Relaxed point defects in HfTi3N4 (Pm-3m)

Each is one defect in a periodic cell, named by the atoms that it adds and removes. Nearby atoms may have rearranged, and its site needn't be the most stable one. Unless it was free, the lattice is the bulk crystal's, which may come from another functional.

One interstitial O atom (Hf8N32OTi24), relaxed in r2SCAN with the lattice free:
65
Lattice="8.707 -0.0181 -0.0181 -0.0181 8.707 0.0181 8.6708 8.707 8.707" pbc="T T T"
Hf 0.011 0.01 0.007
N 8.714 2.165 0.012
N 2.163 4.34 0.03
Hf 4.337 4.336 0.007
Hf 8.696 4.34 0.012
N 2.514 1.833 1.83
Ti 4.401 2.143 2.141
Ti 8.572 2.12 2.117
Ti 2.209 4.481 2.135
N 8.5 4.536 2.104
N 6.551 2.161 2.158
N 4.314 4.34 2.181
Ti 6.463 4.456 2.174
N 2.168 6.503 2.176
Ti 4.401 6.531 2.182
N 6.494 6.541 2.172
Ti 8.58 6.573 2.174
Ti 6.505 8.635 2.182
Ti 2.185 8.653 2.159
N 4.38 8.655 2.18
N 8.695 8.722 2.181
O 9.962 3.074 3.071
Hf 8.754 4.282 4.279
Hf 13.021 4.34 4.337
N 10.852 8.722 4.337
N 13.002 10.872 4.337
N 6.532 4.36 4.357
N 4.346 6.538 4.371
Ti 6.519 6.517 4.363
N 8.676 6.504 4.357
Hf 4.319 8.717 4.351
N 6.498 8.689 4.371
Hf 8.678 8.722 4.355
N 10.929 4.536 4.533
Ti 10.859 6.573 4.453
Ti 10.898 10.827 4.479
Ti 6.445 10.884 4.471
N 8.482 10.814 4.551
Ti 8.67 6.517 6.514
N 10.861 6.541 6.538
Ti 13.047 6.523 6.52
N 15.209 6.516 6.513
Ti 10.851 8.635 6.528
N 8.662 8.689 6.535
N 13.034 8.691 6.517
Ti 15.202 8.677 6.52
N 10.856 10.868 6.5
Ti 13.09 10.874 6.528
N 15.183 10.864 6.538
Ti 6.501 13.073 6.532
N 8.658 13.067 6.519
N 13.035 13.063 6.535
Ti 8.562 10.884 6.588
Ti 10.841 13.163 6.588
Ti 15.194 10.874 8.632
N 10.853 8.655 8.652
Hf 13.031 8.694 8.691
N 15.205 8.691 8.688
Ti 10.874 10.85 8.65
N 13.069 10.872 8.652
N 15.187 13.063 8.686
N 8.644 15.245 8.705
Ti 10.833 15.238 8.65
N 13.015 15.227 8.706
Ti 15.183 15.23 8.693
